Relaxed structures from a DFT study of a Si vacancy near the interface of SiO2 on Si(110)

They can include metastable forms and reference structures, such as a clean host or a free molecule. Learned potentials proposed many of the starting structures, and made any amorphous part.

A periodic cell (H6O73Si151, charge -3, net moment 1 μB), relaxed in r2SCAN:
230
Lattice="10.8886 0 0 0 11.5491 0 -0.1241 0.8352 31.0585" pbc="T T T"
Si 1.497 4.1 0.584
Si 1.473 0.325 0.672
Si 7.919 2.166 0.672
Si 2.845 6.051 0.724
Si 7.937 6.088 0.673
Si 1.413 7.903 0.717
Si 2.885 2.205 0.815
Si 2.7 9.877 0.766
Si 8.043 9.934 0.849
Si 6.607 0.222 0.871
Si 6.652 4.135 0.881
Si 6.66 8.041 0.899
Si 10.868 0.313 2.549
Si 9.461 2.211 2.499
Si -0.002 4.118 2.486
Si 9.483 6.044 2.493
Si 10.849 7.964 2.586
Si 4.039 6.041 2.745
Si 9.508 9.918 2.666
Si 5.33 0.26 2.804
Si 4.028 2.215 2.834
Si 5.383 4.125 2.82
Si 5.352 7.999 2.818
Si 3.966 9.897 2.754
Si 1.24 4.125 4.549
Si 8.153 6.047 4.513
Si 1.248 0.298 4.582
Si 6.788 0.289 4.63
Si 8.174 2.204 4.561
Si 6.804 4.119 4.647
Si 2.613 6.045 4.607
Si 1.264 7.972 4.57
Si 2.597 9.911 4.638
Si 8.147 9.909 4.61
Si 2.607 2.213 4.666
Si 6.787 7.978 4.655
Si 5.394 0.287 6.533
Si 10.808 0.31 6.546
Si 5.4 4.128 6.539
Si 10.804 4.103 6.518
Si 4.008 6.035 6.518
Si 9.473 6.047 6.481
Si 10.824 7.975 6.514
Si 4.003 9.924 6.539
Si 9.483 9.912 6.542
Si 4.011 2.21 6.555
Si 9.407 2.203 6.606
Si 5.37 7.978 6.553
Si 6.771 0.321 8.434
Si 6.773 4.087 8.434
Si 2.634 6.014 8.443
Si 8.11 6.037 8.413
Si 1.337 7.981 8.419
Si 6.77 7.979 8.45
Si 1.216 0.326 8.534
Si 2.64 2.209 8.473
Si 1.217 4.095 8.51
Si 8.111 9.922 8.454
Si 2.634 9.95 8.474
Si 8.174 2.204 8.671
Si 4.073 2.199 10.344
Si 4.065 6.043 10.322
Si 9.533 6.034 10.309
Si -0.032 7.977 10.327
Si 9.533 9.92 10.344
Si 10.647 3.953 10.425
Si 5.44 4.13 10.36
Si 5.409 7.977 10.367
Si 4.063 9.913 10.355
Si 5.441 11.819 10.364
Si 10.645 0.448 10.46
Si 8.85 2.197 11.285
Si 7.016 0.449 12.113
Si 7.021 3.951 12.102
Si 2.676 2.203 12.234
Si 1.327 4.148 12.183
Si 2.711 6.049 12.229
Si 8.128 6.035 12.19
Si 1.359 7.981 12.249
Si 8.133 9.923 12.223
Si 1.327 11.81 12.221
Si 6.811 7.987 12.276
Si 2.711 9.909 12.275
Si 9.531 2.192 13.786
Si 5.544 4.073 14.007
Si 5.546 11.85 14.009
Si 4.143 2.179 14.074
Si -0.003 4.09 14.113
Si 4.164 6.028 14.082
Si 9.53 6.045 14.089
Si 9.528 9.908 14.137
Si -0.01 7.977 14.17
Si 5.436 7.992 14.191
Si 4.117 9.941 14.179
Si -0.002 11.849 14.153
Si 8.297 2.2 15.826
Si 1.508 4.099 15.921
Si 2.833 2.161 16.019
Si 6.84 4.072 15.973
Si 2.775 6.049 15.976
Si 8.104 6.048 15.96
Si 8.109 9.913 16.026
Si 6.834 11.878 15.98
Si 1.364 7.966 16.102
Si 2.728 9.908 16.129
Si 1.37 11.849 16.075
Si 6.737 7.99 16.171
Si 9.665 2.332 17.796
Si 0.215 4.185 17.803
Si 9.544 5.935 17.767
Si 5.518 4.103 17.933
Si 4.071 5.964 17.916
Si 10.725 7.965 17.947
Si 9.456 9.97 17.919
Si 5.514 11.8 17.934
Si 4.175 2.182 17.966
Si -0.009 11.835 17.991
Si 5.299 7.937 18.123
Si 4.024 9.99 18.121
O 8.611 2.754 19.022
O 8.675 5.511 19.131
H 3.291 2.199 19.175
O 6.417 4.154 19.343
O 0.993 4.321 19.285
O 3.155 5.864 19.297
O 6.47 11.688 19.293
O 8.6 10.085 19.352
O 0.857 11.638 19.401
O 3.16 10.331 19.522
Si 8.004 4.125 19.636
O 6.091 7.652 19.584
Si 1.921 5.314 20.162
Si 0.319 7.925 20.221
Si 7.468 10.832 20.214
Si 1.781 10.675 20.313
O 1.091 6.578 20.74
O 1.093 9.269 20.719
H 9.9 7.933 20.911
Si 6.116 8.183 21.092
O 6.698 9.693 21.088
O 8.326 4.059 21.214
O 8.095 11.876 21.294
O 2.469 4.506 21.453
O 1.948 11.446 21.733
O 4.638 8.24 21.787
O 6.96 7.194 22.094
O 4.928 3.963 22.34
O 3.072 2.093 22.383
Si 3.33 3.683 22.503
Si 8.727 4.57 22.667
Si 7.688 0.813 22.773
O 6.576 1.98 22.783
O 9.175 6.135 22.768
Si 2.06 0.96 22.932
O 9.96 3.711 23.245
Si 8.095 7.242 23.261
O 0.683 1.664 23.434
Si 6.067 3.397 23.353
Si 4.453 8.334 23.388
O 8.423 8.835 23.447
O 7.359 4.355 23.54
O 9 1.279 23.574
O 7.02 11.14 23.566
O 3.214 9.277 23.774
Si 10.191 2.283 23.971
O 2.924 4.054 24.044
O 4.106 6.862 23.998
O 5.824 8.905 24.055
Si 7.238 9.689 24.192
O 2.662 11.77 24.253
H 0.399 9.158 24.556
O 0.787 10.031 24.631
O 5.335 3.276 24.81
O 7.827 6.817 24.828
Si 2.384 10.256 24.76
Si 3.883 3.791 25.33
Si 3.591 6.692 25.53
O 10.104 2.53 25.582
O 1.985 6.952 25.637
O 7.615 9.907 25.751
O 10.271 7.155 25.928
O 9.061 4.877 26.146
O 3.986 5.225 26.089
Si 8.791 6.47 26.087
O 3.25 2.675 26.297
O 2.87 10.026 26.295
H 6.691 12.236 26.268
O 4.349 7.833 26.373
Si 0.792 7.033 26.73
Si 9.451 3.43 26.764
Si 6.787 10.869 26.779
O 5.323 10.25 26.953
Si 4.071 9.267 27.074
O 8.115 2.794 27.434
O 8.102 7.041 27.431
O 1.362 1.307 27.595
Si 2.644 2.277 27.735
O 0.861 5.752 27.681
O 1.01 8.303 27.688
O 10.475 3.577 28.012
O 7.489 10.86 28.23
O 9.862 12.022 28.383
O 2.176 3.636 28.487
O 9.691 9.423 28.519
O 3.74 1.484 28.623
Si 0.789 4.459 28.631
O 3.85 8.899 28.633
O 7.367 4.956 28.702
Si 7.431 3.357 28.802
Si 7.389 6.554 28.802
Si 0.542 12.121 28.782
O 5.901 2.857 28.868
O 5.874 7.135 28.868
Si 0.366 9.177 28.875
O 1.119 10.612 28.918
Si 8.929 10.799 28.919
Si 4.784 2.062 29.722
Si 4.737 7.993 29.66
O 8.278 2.915 30.115
O 8.26 6.993 30.103
O 0.678 1.328 30.203
O 0.557 4.862 30.172
O 0.488 8.503 30.328
O 3.725 7.008 30.449
O 8.82 10.871 30.516
O 5.519 0.9 30.563
O 3.96 3.029 30.715
O 5.506 8.996 30.656
H 3.504 10.716 30.668
H 5.584 5.025 30.791

A periodic cell (H6O73Si151, charge -3, net moment 1 μB), relaxed in r2SCAN:
230
Lattice="10.8886 0 0 0 11.5491 0 -0.1241 0.8352 31.0585" pbc="T T T"
Si 1.552 4.1 0.575
Si 1.537 0.324 0.661
Si 7.99 2.169 0.685
Si 2.908 6.047 0.729
Si 8.008 6.093 0.676
Si 1.482 7.904 0.728
Si 2.943 2.209 0.814
Si 2.771 9.88 0.763
Si 6.673 0.231 0.889
Si 6.728 4.138 0.91
Si 6.73 8.046 0.891
Si 8.109 9.94 0.853
Si 0.055 0.313 2.535
Si 9.529 2.206 2.52
Si 0.069 4.113 2.474
Si 9.563 6.044 2.491
Si 0.044 7.962 2.603
Si 4.12 6.037 2.744
Si 4.048 9.898 2.747
Si 9.586 9.917 2.663
Si 5.409 0.265 2.832
Si 4.099 2.214 2.829
Si 5.426 7.997 2.805
Si 5.462 4.119 2.854
Si 1.328 4.127 4.518
Si 8.221 6.037 4.503
Si 1.335 0.29 4.552
Si 8.289 2.201 4.622
Si 2.714 6.028 4.615
Si 1.363 7.969 4.589
Si 6.87 7.974 4.632
Si 2.695 9.918 4.638
Si 8.214 9.913 4.599
Si 6.875 0.304 4.662
Si 2.695 2.211 4.669
Si 6.893 4.099 4.682
Si 10.858 4.083 6.443
Si 10.861 0.326 6.471
Si 4.14 5.997 6.521
Si 9.529 6.034 6.472
Si -0.026 7.973 6.494
Si 5.442 7.969 6.514
Si 4.137 9.942 6.525
Si 9.536 9.922 6.534
Si 5.561 0.319 6.629
Si 4.13 2.204 6.552
Si 5.575 4.077 6.643
Si 9.458 2.205 6.723
Si 1.327 0.276 8.396
Si 2.691 2.206 8.413
Si 1.318 4.132 8.378
Si 2.706 6.036 8.39
Si 8.115 6.03 8.382
Si 1.364 7.975 8.396
Si 6.792 7.976 8.425
Si 2.706 9.912 8.406
Si 8.109 9.925 8.423
Si 6.998 0.458 8.55
Si 7.008 3.949 8.563
Si 8.8 2.205 9.376
Si 10.64 3.949 10.146
Si 10.643 0.45 10.161
Si 4.063 2.198 10.32
Si 5.423 4.134 10.305
Si 4.05 6.044 10.312
Si 9.532 6.032 10.254
Si -0.036 7.975 10.308
Si 5.398 7.975 10.335
Si 4.046 9.905 10.335
Si 9.533 9.92 10.285
Si 5.421 11.809 10.297
Si 8.13 2.194 11.891
Si 1.209 4.104 12.06
Si 1.206 11.851 12.086
Si 2.61 2.2 12.175
Si 6.765 4.096 12.222
Si 2.623 6.017 12.184
Si 8.117 6.038 12.156
Si 1.318 7.979 12.233
Si 6.775 7.984 12.248
Si 2.623 9.94 12.216
Si 8.128 9.913 12.186
Si 6.765 11.843 12.213
Si 9.434 2.192 13.904
Si 10.812 4.102 14.037
Si 4.013 2.184 14.073
Si 5.366 4.114 14.116
Si 4.027 6.059 14.088
Si 9.464 6.052 14.078
Si 9.465 9.899 14.123
Si 5.377 11.826 14.111
Si 10.816 11.837 14.073
Si 5.36 7.996 14.156
Si 10.825 7.975 14.153
Si 3.984 9.919 14.167
Si 8.187 2.201 15.905
Si 1.401 4.101 15.889
Si 8.03 6.05 15.946
Si 2.727 2.167 16.024
Si 6.747 4.085 16.018
Si 2.67 6.059 15.995
Si 8.035 9.909 16.008
Si 1.271 11.857 16.033
Si 6.744 11.865 16.023
Si 1.261 7.967 16.118
Si 6.656 7.989 16.147
Si 2.624 9.904 16.127
Si 9.589 2.33 17.834
Si 0.131 4.191 17.799
Si 9.453 5.934 17.768
Si 3.993 5.971 17.93
Si 9.372 9.968 17.907
Si 4.08 2.183 17.971
Si 5.431 4.103 17.975
Si 10.631 7.963 17.959
Si 5.423 11.799 17.968
Si 10.8 11.826 17.974
Si 5.239 7.938 18.115
Si 3.944 9.981 18.113
O 8.533 2.746 19.054
O 8.561 5.507 19.113
H 3.192 2.194 19.177
O 0.954 4.335 19.256
O 3.091 5.904 19.319
O 8.503 10.102 19.324
O 6.362 11.698 19.337
O 6.328 4.132 19.387
O 0.808 11.621 19.363
O 3.09 10.293 19.521
O 6.04 7.67 19.572
Si 7.922 4.121 19.655
Si 1.859 5.322 20.169
Si 0.237 7.922 20.233
Si 7.397 10.844 20.222
Si 1.714 10.665 20.303
O 1.005 6.57 20.746
O 1.006 9.273 20.72
H 9.815 7.935 20.916
Si 6.082 8.18 21.091
O 6.656 9.692 21.101
O 8.29 4.072 21.218
O 8.059 11.882 21.284
O 2.419 4.505 21.452
O 1.899 11.453 21.708
O 4.608 8.23 21.788
O 6.942 7.195 22.084
O 4.895 3.972 22.327
O 3.045 2.093 22.361
Si 3.297 3.685 22.498
Si 8.702 4.582 22.669
Si 7.664 0.827 22.767
O 6.559 2 22.762
O 9.16 6.144 22.752
Si 2.035 0.959 22.915
O 9.935 3.717 23.237
Si 6.043 3.413 23.337
Si 8.084 7.254 23.251
O 0.661 1.667 23.412
Si 4.44 8.335 23.392
O 8.403 8.849 23.418
O 7.33 4.377 23.535
O 8.979 1.288 23.563
O 6.993 11.156 23.558
O 3.2 9.275 23.778
Si 10.174 2.288 23.961
O 2.903 4.044 24.044
O 4.112 6.859 24
O 5.814 8.913 24.046
Si 7.226 9.702 24.178
O 2.646 11.766 24.227
H 0.377 9.175 24.711
O 0.783 10.042 24.659
O 5.323 3.28 24.793
O 7.848 6.832 24.824
Si 2.382 10.26 24.77
Si 3.875 3.788 25.327
Si 3.601 6.695 25.534
O 10.112 2.531 25.57
O 1.998 6.963 25.631
O 7.63 9.915 25.729
O 10.296 7.166 25.927
O 9.091 4.883 26.134
O 3.983 5.222 26.084
Si 8.816 6.478 26.082
O 3.273 2.662 26.296
O 2.897 10.036 26.296
H 6.725 12.243 26.28
O 4.364 7.835 26.371
Si 0.814 7.032 26.733
Si 9.479 3.437 26.76
Si 6.818 10.871 26.778
O 5.351 10.254 26.943
Si 4.098 9.272 27.076
O 8.151 2.798 27.436
O 8.133 7.045 27.427
O 1.408 1.295 27.594
Si 2.685 2.268 27.744
O 0.892 5.742 27.668
O 1.043 8.295 27.697
O 10.514 3.575 27.997
O 7.533 10.845 28.22
O 9.907 12.012 28.369
O 2.214 3.631 28.483
O 9.732 9.413 28.531
O 3.788 1.484 28.631
Si 0.828 4.453 28.627
O 3.895 8.906 28.636
O 7.402 4.957 28.695
Si 7.475 3.36 28.811
Si 7.43 6.555 28.803
Si 0.585 12.113 28.782
O 5.951 2.846 28.871
O 5.917 7.139 28.86
Si 0.408 9.17 28.891
O 1.162 10.603 28.92
Si 8.972 10.794 28.915
Si 4.835 2.062 29.733
Si 4.789 8.001 29.661
O 8.333 2.927 30.118
O 8.311 6.986 30.096
O 0.727 1.325 30.196
O 0.605 4.863 30.165
O 0.541 8.501 30.343
O 3.783 7.013 30.45
O 8.869 10.888 30.509
O 5.568 0.91 30.589
O 5.573 9.001 30.647
O 4.012 3.046 30.707
H 3.566 10.71 30.659
H 5.648 5.028 30.828

A periodic cell (H6O73Si151, charge -2), relaxed in r2SCAN:
230
Lattice="10.8886 0 0 0 11.5491 0 -0.1241 0.8352 31.0585" pbc="T T T"
Si 1.567 4.099 0.568
Si 1.553 0.325 0.656
Si 7.998 2.171 0.703
Si 2.924 6.045 0.727
Si 8.028 6.101 0.672
Si 1.501 7.904 0.726
Si 2.958 2.21 0.813
Si 2.786 9.88 0.759
Si 8.127 9.941 0.849
Si 6.687 0.229 0.897
Si 6.747 4.147 0.914
Si 6.744 8.049 0.884
Si 0.074 0.31 2.531
Si 9.552 2.204 2.542
Si 0.088 4.114 2.471
Si 9.584 6.048 2.491
Si 0.071 7.962 2.611
Si 4.139 6.037 2.742
Si 4.065 9.899 2.743
Si 9.606 9.914 2.661
Si 5.422 0.268 2.839
Si 4.116 2.217 2.828
Si 5.441 7.999 2.8
Si 5.48 4.119 2.857
Si 1.361 0.288 4.538
Si 1.352 4.128 4.507
Si 8.236 6.041 4.497
Si 8.296 2.2 4.643
Si 2.745 6.021 4.62
Si 1.393 7.968 4.598
Si 6.882 7.975 4.627
Si 2.724 9.923 4.64
Si 8.229 9.911 4.593
Si 6.889 0.302 4.667
Si 2.716 2.211 4.668
Si 6.911 4.103 4.687
Si -0.004 4.1 6.428
Si -0.001 0.312 6.453
Si 4.168 5.989 6.533
Si 9.538 6.039 6.464
Si -0.013 7.975 6.491
Si 5.454 7.968 6.508
Si 4.159 9.949 6.537
Si 9.544 9.921 6.527
Si 5.59 0.332 6.641
Si 4.144 2.204 6.558
Si 9.521 2.206 6.724
Si 5.609 4.058 6.656
Si 1.34 0.272 8.378
Si 2.697 2.208 8.412
Si 1.333 4.14 8.361
Si 2.717 6.042 8.386
Si 8.126 6.05 8.38
Si 1.368 7.976 8.392
Si 6.779 7.975 8.425
Si 2.715 9.907 8.406
Si 8.117 9.903 8.417
Si 7.006 0.426 8.596
Si 7.025 3.977 8.614
Si 8.784 2.204 9.387
Si 10.618 0.42 10.107
Si 10.626 3.985 10.101
Si 4.054 2.198 10.323
Si 5.408 4.139 10.325
Si 4.04 6.051 10.314
Si 9.519 6.057 10.259
Si -0.024 7.976 10.307
Si 5.393 7.976 10.34
Si 4.033 9.9 10.34
Si 9.517 9.898 10.286
Si 5.403 11.804 10.316
Si 8.081 2.195 11.89
Si 1.176 4.091 12.047
Si 1.166 0.326 12.071
Si 2.593 2.203 12.17
Si 6.742 4.107 12.24
Si 2.599 6.013 12.173
Si 8.106 6.042 12.162
Si 1.304 7.981 12.239
Si 8.117 9.911 12.193
Si 2.591 9.952 12.204
Si 6.742 11.833 12.228
Si 6.761 7.985 12.253
Si 9.417 2.196 13.891
Si 10.792 4.104 14.033
Si 3.989 2.185 14.076
Si 5.342 4.114 14.129
Si 3.997 6.054 14.085
Si 9.448 6.055 14.082
Si 5.326 7.998 14.146
Si 9.448 9.898 14.128
Si 5.352 11.828 14.12
Si 10.793 11.841 14.069
Si 10.811 7.976 14.158
Si 3.95 9.929 14.162
Si 8.162 2.204 15.892
Si 1.383 4.1 15.886
Si 8.003 6.053 15.941
Si 2.707 2.168 16.027
Si 6.724 4.087 16.027
Si 2.65 6.059 15.998
Si 8.01 9.908 16.005
Si 1.251 11.859 16.03
Si 6.724 11.867 16.026
Si 1.243 7.967 16.123
Si 6.624 7.992 16.139
Si 2.603 9.907 16.129
Si 9.569 2.328 17.823
Si 0.108 4.193 17.794
Si 9.429 5.937 17.763
Si 3.974 5.972 17.936
Si 9.351 9.963 17.904
Si 4.059 2.182 17.977
Si 5.41 4.103 17.989
Si 10.611 7.961 17.961
Si 5.407 11.802 17.974
Si 10.777 11.822 17.972
Si 5.219 7.939 18.12
Si 3.928 9.984 18.115
O 8.498 2.747 19.024
O 8.534 5.507 19.1
H 3.163 2.19 19.175
O 0.935 4.335 19.244
O 3.062 5.911 19.314
O 8.483 10.099 19.317
O 6.352 11.701 19.334
O 6.308 4.133 19.396
O 0.788 11.613 19.352
O 3.071 10.299 19.515
O 6.03 7.674 19.566
Si 7.905 4.119 19.653
Si 1.837 5.317 20.17
Si 0.217 7.919 20.238
Si 7.385 10.845 20.224
Si 1.696 10.665 20.303
O 0.976 6.561 20.745
O 0.995 9.267 20.712
H 9.792 7.941 20.912
Si 6.074 8.179 21.091
O 6.641 9.694 21.095
O 8.31 4.062 21.204
O 8.054 11.882 21.279
O 2.403 4.496 21.444
O 1.88 11.454 21.702
O 4.6 8.225 21.784
O 6.94 7.195 22.076
O 4.883 3.97 22.314
O 3.035 2.088 22.356
Si 3.287 3.679 22.494
O 6.556 2.004 22.746
Si 8.702 4.582 22.66
O 9.157 6.145 22.736
Si 7.659 0.829 22.763
Si 2.025 0.956 22.915
O 9.928 3.719 23.242
Si 8.083 7.253 23.245
Si 6.036 3.416 23.322
O 0.654 1.668 23.411
Si 4.435 8.332 23.389
O 8.397 8.849 23.411
O 7.32 4.386 23.51
O 8.973 1.29 23.56
O 6.988 11.157 23.552
O 3.193 9.27 23.773
Si 10.168 2.288 23.962
O 2.899 4.041 24.04
O 4.116 6.856 23.998
O 5.81 8.913 24.038
Si 7.222 9.703 24.172
O 2.638 11.76 24.223
H 0.374 9.168 24.72
O 0.781 10.035 24.672
O 5.323 3.282 24.78
O 7.859 6.828 24.82
Si 2.38 10.254 24.771
Si 3.877 3.788 25.319
Si 3.609 6.694 25.533
O 10.112 2.524 25.572
O 2.008 6.97 25.633
O 7.627 9.916 25.723
O 10.306 7.159 25.931
O 9.092 4.877 26.14
O 3.986 5.22 26.08
Si 8.825 6.472 26.079
O 3.283 2.662 26.295
O 2.906 10.031 26.294
H 6.726 12.245 26.277
O 4.378 7.832 26.371
Si 0.825 7.032 26.735
Si 9.491 3.433 26.764
Si 6.822 10.873 26.774
O 5.358 10.254 26.956
Si 4.107 9.269 27.074
O 8.142 7.04 27.425
O 8.173 2.794 27.46
O 1.432 1.289 27.601
Si 2.706 2.268 27.745
O 0.915 5.743 27.672
O 1.05 8.293 27.704
O 10.535 3.573 27.995
O 7.546 10.85 28.215
O 9.925 12.013 28.368
O 2.233 3.627 28.492
O 9.741 9.413 28.54
O 3.815 1.49 28.632
Si 0.848 4.451 28.623
O 3.904 8.896 28.636
O 7.439 4.957 28.729
Si 7.509 3.359 28.835
Si 7.45 6.556 28.805
Si 0.601 12.111 28.782
O 5.985 2.849 28.903
O 5.934 7.13 28.87
Si 0.417 9.168 28.895
O 1.173 10.601 28.935
Si 8.984 10.799 28.91
Si 4.855 2.062 29.74
Si 4.803 7.997 29.657
O 8.365 2.929 30.149
O 8.331 7.002 30.099
O 0.739 1.326 30.199
O 0.619 4.86 30.165
O 0.55 8.501 30.352
O 3.802 7.009 30.456
O 8.879 10.9 30.507
O 5.577 0.907 30.606
O 5.585 9 30.647
O 4.033 3.046 30.717
H 3.587 10.711 30.66
H 5.658 5.031 30.842

A periodic cell (H6O73Si151, charge -1, net moment 1 μB), relaxed in r2SCAN:
230
Lattice="10.8886 0 0 0 11.5491 0 -0.1241 0.8352 31.0585" pbc="T T T"
Si 1.509 4.136 0.55
Si 1.486 0.356 0.644
Si 7.922 2.2 0.646
Si 2.857 6.087 0.698
Si 7.951 6.126 0.656
Si 1.424 7.937 0.699
Si 2.71 9.91 0.742
Si 2.894 2.238 0.789
Si 8.059 9.97 0.828
Si 6.62 0.254 0.861
Si 6.664 4.174 0.86
Si 6.676 8.08 0.878
Si 0.013 4.167 2.447
Si -0.002 0.351 2.531
Si 9.486 2.251 2.455
Si 9.498 6.095 2.476
Si 10.87 8.01 2.576
Si 9.527 9.96 2.646
Si 4.059 6.093 2.714
Si 3.978 9.939 2.731
Si 5.339 0.298 2.791
Si 4.04 2.253 2.809
Si 5.385 4.169 2.792
Si 5.368 8.048 2.795
Si 8.168 2.256 4.475
Si 1.278 4.183 4.482
Si 8.155 6.104 4.486
Si 1.269 0.343 4.561
Si 6.801 0.331 4.612
Si 2.624 2.259 4.641
Si 6.81 4.172 4.612
Si 2.642 6.101 4.573
Si 1.289 8.025 4.557
Si 6.793 8.043 4.636
Si 2.621 9.967 4.624
Si 8.167 9.959 4.588
Si 10.844 4.176 6.428
Si 9.486 6.102 6.44
Si 5.433 0.353 6.538
Si 10.815 0.355 6.517
Si 4.026 2.25 6.532
Si 9.461 2.272 6.457
Si 5.412 4.171 6.507
Si 4.047 6.102 6.473
Si 10.843 8.022 6.495
Si 5.372 8.056 6.533
Si 9.495 9.955 6.526
Si 3.995 10.012 6.551
Si 6.85 0.401 8.441
Si 2.644 2.255 8.445
Si 6.8 4.146 8.393
Si 1.298 4.191 8.379
Si 2.698 6.086 8.395
Si 8.112 6.105 8.364
Si 1.345 8.028 8.41
Si 6.758 8.032 8.43
Si 8.118 9.96 8.436
Si 8.28 2.324 8.494
Si 2.59 10.027 8.49
Si 1.134 0.435 8.56
Si 10.682 3.997 10.177
Si 9.533 6.054 10.245
Si 5.442 0.282 10.327
Si 4.056 2.197 10.332
Si 5.46 4.098 10.315
Si 4.076 6.032 10.312
Si -0.021 7.998 10.32
Si 4.049 9.925 10.346
Si 5.4 7.976 10.351
Si 9.494 9.927 10.353
Si 10.525 0.495 10.56
Si 8.502 1.903 11.941
Si 7.003 3.919 12.093
Si 1.252 4.089 12.09
Si 2.655 2.189 12.221
Si 2.677 5.99 12.195
Si 8.175 5.97 12.159
Si 1.351 7.95 12.243
Si 6.857 11.757 12.211
Si 6.78 7.887 12.269
Si 8.139 9.79 12.254
Si 2.68 9.894 12.261
Si 1.284 11.814 12.255
Si 5.54 4.001 14.03
Si 4.098 2.142 14.084
Si 9.559 2.111 14.051
Si -0.008 4.062 14.079
Si 4.137 5.963 14.057
Si 9.518 6.002 14.094
Si 5.454 11.783 14.113
Si -0.002 7.921 14.178
Si 5.411 7.925 14.186
Si 9.516 9.837 14.175
Si 4.057 9.867 14.193
Si 0.017 11.755 14.225
Si 1.482 4.047 15.913
Si 2.814 2.119 16.044
Si 8.232 2.146 15.981
Si 6.811 4.039 16.009
Si 2.774 5.981 15.976
Si 8.091 6.005 15.963
Si 6.799 11.807 16.038
Si 1.354 7.901 16.121
Si 8.088 9.851 16.052
Si 1.38 11.79 16.133
Si 6.708 7.935 16.175
Si 2.717 9.84 16.167
Si 0.196 4.146 17.811
Si 9.529 5.898 17.776
Si 9.658 2.285 17.888
Si 4.054 5.927 17.938
Si 9.444 9.92 17.943
Si 4.152 2.139 17.994
Si 5.489 4.063 17.974
Si 10.722 7.917 17.972
Si 5.484 11.75 17.988
Si -0.019 11.781 18.037
Si 5.296 7.888 18.151
Si 4.011 9.93 18.164
O 8.629 2.723 19.114
O 8.641 5.479 19.116
H 3.247 2.156 19.185
O 1.004 4.286 19.265
O 3.11 5.879 19.29
O 6.47 11.665 19.312
O 6.41 4.099 19.356
O 8.585 10.049 19.36
O 0.845 11.574 19.431
O 3.134 10.262 19.544
O 6.097 7.612 19.592
Si 7.993 4.104 19.682
Si 1.908 5.279 20.175
Si 7.466 10.805 20.243
Si 0.298 7.877 20.261
Si 1.77 10.622 20.36
O 1.048 6.517 20.761
O 1.074 9.218 20.755
H 9.859 7.894 20.908
Si 6.117 8.149 21.109
O 6.685 9.663 21.088
O 8.306 4.093 21.248
O 8.105 11.852 21.301
O 2.493 4.465 21.434
O 4.635 8.204 21.783
O 1.954 11.417 21.751
O 6.977 7.17 22.096
O 4.948 3.948 22.341
O 3.092 2.067 22.372
Si 3.352 3.657 22.506
Si 8.734 4.575 22.708
Si 7.705 0.806 22.784
O 6.609 1.987 22.779
O 9.192 6.136 22.797
Si 2.076 0.948 22.944
O 9.97 3.698 23.24
Si 8.103 7.244 23.275
O 0.703 1.663 23.431
Si 6.083 3.392 23.368
Si 4.451 8.322 23.388
O 8.422 8.839 23.438
O 9.026 1.257 23.573
O 7.369 4.355 23.578
O 7.016 11.138 23.563
O 3.213 9.271 23.76
Si 10.207 2.272 23.973
O 2.933 4.037 24.036
O 4.113 6.852 24.002
O 5.827 8.898 24.038
Si 7.236 9.687 24.192
O 2.677 11.76 24.26
H 0.374 9.173 24.595
O 0.785 10.039 24.61
O 5.34 3.263 24.815
O 7.829 6.83 24.839
Si 2.383 10.244 24.755
Si 3.889 3.786 25.33
Si 3.604 6.693 25.537
O 10.115 2.53 25.581
O 2.002 6.972 25.641
O 7.612 9.906 25.75
O 10.286 7.176 25.916
O 9.086 4.89 26.138
O 3.987 5.22 26.088
Si 8.811 6.483 26.085
O 3.253 2.673 26.298
O 2.86 10.004 26.288
H 6.708 12.248 26.254
O 4.373 7.832 26.376
Si 0.802 7.047 26.724
Si 9.463 3.44 26.754
Si 6.786 10.881 26.768
O 5.315 10.274 26.931
Si 4.079 9.271 27.061
O 8.12 2.816 27.422
O 8.132 7.055 27.432
O 1.367 1.313 27.592
Si 2.648 2.284 27.734
O 0.868 5.754 27.661
O 1.01 8.305 27.702
O 10.48 3.58 28.01
O 7.479 10.872 28.226
O 9.859 12.038 28.363
O 2.181 3.641 28.493
O 9.684 9.437 28.514
O 3.741 1.496 28.633
Si 0.796 4.468 28.614
O 3.862 8.919 28.626
O 7.374 4.978 28.711
Si 7.44 3.379 28.786
Si 7.411 6.577 28.795
Si 0.536 12.135 28.771
O 5.914 2.871 28.864
O 5.901 7.167 28.872
Si 0.358 9.191 28.871
O 1.112 10.626 28.928
Si 8.926 10.817 28.9
Si 4.755 8.022 29.646
Si 4.793 2.084 29.712
O 8.29 2.939 30.104
O 8.285 7.016 30.099
O 0.665 1.348 30.195
O 0.563 4.89 30.155
O 0.473 8.529 30.335
O 3.748 7.032 30.441
O 8.832 10.906 30.503
O 5.522 0.926 30.569
O 3.983 3.063 30.711
O 5.509 9.03 30.653
H 3.528 10.746 30.657
H 5.59 5.067 30.778
